Relaxed structures: Fm-3m NaF(100) on Pnnm CaCl2(100)

8 cells of NaF(100) on 3 of CaCl2(100), with [011] along [010]; the film is strained by +0.7% and −3.4% in the plane and +0.7% along its normal. The learned potential PET-MAD placed the film on the substrate, for up to three pairs of terminations. DFT then relaxed up to 6 Å on each side of the interface, with the rest of the substrate held and the rest of the film rigid, and the same atoms of each slab alone.

The interface (18 Ca, 36 Cl, 64 F and 64 Na atoms), relaxed in r2SCAN+rVV10:
182
Lattice="0 6.4713 0 -12.4273 0 0 0 0 50.4" pbc="T T F"
Cl -8.288 2.683 6.952
Cl -4.146 2.683 6.952
Cl -0.003 2.683 6.952
Ca -10.359 3.172 8.523
Ca -6.217 3.172 8.523
Ca -2.074 3.172 8.523
Cl -8.287 4.245 10.038
Cl -4.144 4.245 10.038
Cl -0.002 4.245 10.038
Cl -10.358 0.932 10.077
Cl -6.215 0.932 10.077
Cl -2.073 0.932 10.077
Ca -8.287 6.452 11.62
Ca -4.145 6.452 11.62
Ca -0.002 6.452 11.62
Cl -10.356 5.391 13.045
Cl -6.214 5.391 13.045
Cl -2.071 5.391 13.045
Cl -8.285 2.155 13.301
Cl -4.142 2.155 13.301
Cl 0 2.155 13.301
Ca -10.356 3.236 14.724
Ca -6.214 3.236 14.724
Ca -2.071 3.236 14.724
Cl -8.285 4.316 16.147
Cl -4.142 4.316 16.147
Cl 0 4.316 16.147
Cl -10.356 1.081 16.403
Cl -6.214 1.081 16.403
Cl -2.071 1.081 16.403
Ca -8.285 0 17.826
Ca -4.142 0 17.826
Ca 0 0 17.826
Cl -10.356 5.391 19.249
Cl -6.214 5.391 19.249
Cl -2.071 5.391 19.249
Cl -8.285 2.155 19.505
Cl -4.142 2.155 19.505
Cl 0 2.155 19.505
Ca -10.373 3.26 20.929
Ca -6.198 3.26 20.929
Ca -2.072 3.251 20.958
Cl -8.286 4.66 21.903
Cl -4.122 4.655 22.038
Cl -0.023 4.655 22.038
Cl -10.294 1.479 23.132
Cl -6.283 1.478 23.131
Cl -2.074 1.539 23.202
Ca -8.288 6.285 24.044
Ca -12.351 6.427 24.147
Ca -4.227 6.428 24.147
Cl -10.328 4.652 24.676
Cl -6.248 4.652 24.677
Cl -2.075 5.003 24.962
F -8.29 0.568 26.208
F -11.706 0.569 26.289
F -4.876 0.571 26.288
Na -9.949 2.392 26.361
Na -6.636 2.392 26.362
F -8.293 3.737 27.216
Na -9.898 5.354 27.157
Na -6.689 5.353 27.157
Na -3.591 2.146 27.33
Na -0.568 2.146 27.328
Na -3.543 5.295 27.317
Na -0.616 5.295 27.318
F -11.434 3.718 27.431
F -5.152 3.718 27.433
F -2.079 0.529 27.522
F -2.08 3.672 27.629
Na -8.295 3.708 29.453
F -9.83 5.451 29.479
F -6.759 5.451 29.48
Na -11.37 3.739 29.621
Na -5.22 3.739 29.622
Na -2.081 0.522 29.703
Na -8.295 0.575 29.681
F -9.85 2.104 29.688
F -6.74 2.104 29.688
F -3.666 2.111 29.71
F -0.496 2.111 29.709
F -3.681 5.4 29.678
F -0.481 5.4 29.678
Na -11.393 0.543 29.753
Na -5.196 0.544 29.752
Na -2.081 3.748 29.753
F -8.295 3.778 31.913
Na -9.839 5.372 31.933
Na -6.751 5.372 31.933
F -11.384 0.519 31.995
F -8.295 0.515 31.962
F -5.206 0.519 31.995
F -2.082 0.524 31.991
Na -3.645 2.145 31.979
Na -0.518 2.145 31.979
Na -9.837 2.157 31.959
Na -6.754 2.157 31.959
F -11.391 3.771 31.959
F -5.2 3.772 31.959
F -2.082 3.763 32.002
Na -3.641 5.379 31.973
Na -0.522 5.379 31.974
Na -11.402 0.528 34.268
Na -8.295 0.528 34.268
Na -5.188 0.528 34.268
Na -2.081 0.528 34.268
F -9.848 2.146 34.268
F -6.742 2.146 34.268
F -3.635 2.146 34.268
F -0.528 2.146 34.268
Na -11.402 3.764 34.268
Na -8.295 3.764 34.268
Na -5.188 3.764 34.268
Na -2.081 3.764 34.268
F -9.848 5.382 34.268
F -6.742 5.382 34.268
F -3.635 5.382 34.268
F -0.528 5.382 34.268
F -11.402 0.528 36.556
F -8.295 0.528 36.556
F -5.188 0.528 36.556
F -2.081 0.528 36.556
Na -9.848 2.146 36.556
Na -6.742 2.146 36.556
Na -3.635 2.146 36.556
Na -0.528 2.146 36.556
F -11.402 3.764 36.556
F -8.295 3.764 36.556
F -5.188 3.764 36.556
F -2.081 3.764 36.556
Na -9.848 5.382 36.556
Na -6.742 5.382 36.556
Na -3.635 5.382 36.556
Na -0.528 5.382 36.556
Na -11.402 0.528 38.845
Na -8.295 0.528 38.845
Na -5.188 0.528 38.845
Na -2.081 0.528 38.845
F -9.848 2.146 38.845
F -6.742 2.146 38.845
F -3.635 2.146 38.845
F -0.528 2.146 38.845
Na -11.402 3.764 38.845
Na -8.295 3.764 38.845
Na -5.188 3.764 38.845
Na -2.081 3.764 38.845
F -9.848 5.382 38.845
F -6.742 5.382 38.845
F -3.635 5.382 38.845
F -0.528 5.382 38.845
F -11.394 0.531 41.142
F -8.287 0.531 41.142
F -5.18 0.531 41.142
F -2.074 0.531 41.142
Na -9.842 2.149 41.149
Na -6.735 2.149 41.149
Na -3.628 2.149 41.149
Na -0.522 2.149 41.149
F -11.394 3.767 41.142
F -8.287 3.767 41.142
F -5.18 3.767 41.142
F -2.074 3.767 41.142
Na -9.842 5.384 41.149
Na -6.735 5.384 41.149
Na -3.628 5.384 41.149
Na -0.522 5.384 41.149
Na -11.401 0.525 43.431
Na -8.294 0.525 43.431
Na -5.188 0.525 43.431
Na -2.081 0.525 43.431
Na -11.401 3.761 43.431
Na -8.294 3.761 43.431
Na -5.188 3.761 43.431
Na -2.081 3.761 43.431
F -9.847 2.144 43.47
F -6.74 2.144 43.47
F -3.633 2.144 43.47
F -0.526 2.144 43.47
F -9.847 5.38 43.47
F -6.74 5.38 43.47
F -3.633 5.38 43.47
F -0.526 5.38 43.47

The strained slab of Fm-3m NaF(100) alone (64 F and 64 Na atoms), relaxed in r2SCAN+rVV10:
128
Lattice="0 6.4713 0 -12.4273 0 0 0 0 30.24" pbc="T T F"
F -11.408 0.531 7.073
F -8.301 0.531 7.074
F -5.194 0.532 7.073
F -2.087 0.532 7.072
Na -9.855 2.148 7.093
Na -6.749 2.148 7.089
Na -3.641 2.15 7.089
Na -0.534 2.15 7.089
F -11.407 3.767 7.073
F -8.3 3.767 7.073
F -5.194 3.767 7.074
F -2.087 3.768 7.073
Na -9.854 5.384 7.089
Na -6.748 5.385 7.091
Na -3.641 5.385 7.088
Na -0.534 5.385 7.089
Na -11.408 0.534 9.378
Na -8.299 0.534 9.38
Na -5.194 0.534 9.38
Na -2.087 0.534 9.379
F -9.854 2.151 9.383
F -6.747 2.152 9.384
F -3.64 2.152 9.384
F -0.533 2.152 9.383
Na -11.407 3.771 9.38
Na -8.301 3.769 9.379
Na -5.194 3.769 9.379
Na -2.087 3.769 9.381
F -9.853 5.388 9.383
F -6.747 5.387 9.385
F -3.64 5.388 9.384
F -0.533 5.388 9.383
F -11.407 0.536 11.683
F -8.3 0.535 11.684
F -5.193 0.536 11.684
F -2.086 0.537 11.683
Na -9.853 2.152 11.684
Na -6.747 2.154 11.685
Na -3.639 2.154 11.683
Na -0.533 2.155 11.684
F -11.407 3.772 11.683
F -8.3 3.771 11.683
F -5.193 3.772 11.684
F -2.086 3.772 11.683
Na -9.855 5.389 11.683
Na -6.747 5.389 11.684
Na -3.639 5.389 11.683
Na -0.533 5.39 11.683
Na -11.406 0.538 13.983
Na -8.3 0.538 13.983
Na -5.193 0.538 13.983
Na -2.086 0.538 13.983
F -9.853 2.156 13.983
F -6.746 2.156 13.983
F -3.639 2.156 13.983
F -0.532 2.156 13.983
Na -11.406 3.774 13.983
Na -8.3 3.774 13.983
Na -5.193 3.774 13.983
Na -2.086 3.774 13.983
F -9.853 5.392 13.983
F -6.746 5.392 13.983
F -3.639 5.392 13.983
F -0.532 5.392 13.983
F -11.406 0.538 16.271
F -8.3 0.538 16.271
F -5.193 0.538 16.271
F -2.086 0.538 16.271
Na -9.853 2.156 16.271
Na -6.746 2.156 16.271
Na -3.639 2.156 16.271
Na -0.532 2.156 16.271
F -11.406 3.774 16.271
F -8.3 3.774 16.271
F -5.193 3.774 16.271
F -2.086 3.774 16.271
Na -9.853 5.392 16.271
Na -6.746 5.392 16.271
Na -3.639 5.392 16.271
Na -0.532 5.392 16.271
Na -11.406 0.538 18.559
Na -8.3 0.538 18.559
Na -5.193 0.538 18.559
Na -2.086 0.538 18.559
F -9.853 2.156 18.559
F -6.746 2.156 18.559
F -3.639 2.156 18.559
F -0.532 2.156 18.559
Na -11.406 3.774 18.559
Na -8.3 3.774 18.559
Na -5.193 3.774 18.559
Na -2.086 3.774 18.559
F -9.853 5.392 18.559
F -6.746 5.392 18.559
F -3.639 5.392 18.559
F -0.532 5.392 18.559
F -11.399 0.541 20.856
F -8.292 0.541 20.856
F -5.185 0.541 20.856
F -2.078 0.541 20.856
Na -9.847 2.159 20.863
Na -6.74 2.159 20.863
Na -3.633 2.159 20.863
Na -0.526 2.159 20.863
F -11.399 3.777 20.856
F -8.292 3.777 20.856
F -5.185 3.777 20.856
F -2.078 3.777 20.856
Na -9.847 5.394 20.863
Na -6.74 5.394 20.863
Na -3.633 5.394 20.863
Na -0.526 5.394 20.863
Na -11.406 0.535 23.146
Na -8.299 0.535 23.146
Na -5.192 0.535 23.146
Na -2.085 0.535 23.146
Na -11.406 3.771 23.146
Na -8.299 3.771 23.146
Na -5.192 3.771 23.146
Na -2.085 3.771 23.146
F -9.851 2.154 23.185
F -6.744 2.154 23.185
F -3.637 2.154 23.185
F -0.531 2.154 23.185
F -9.851 5.39 23.185
F -6.744 5.39 23.185
F -3.637 5.39 23.185
F -0.531 5.39 23.185
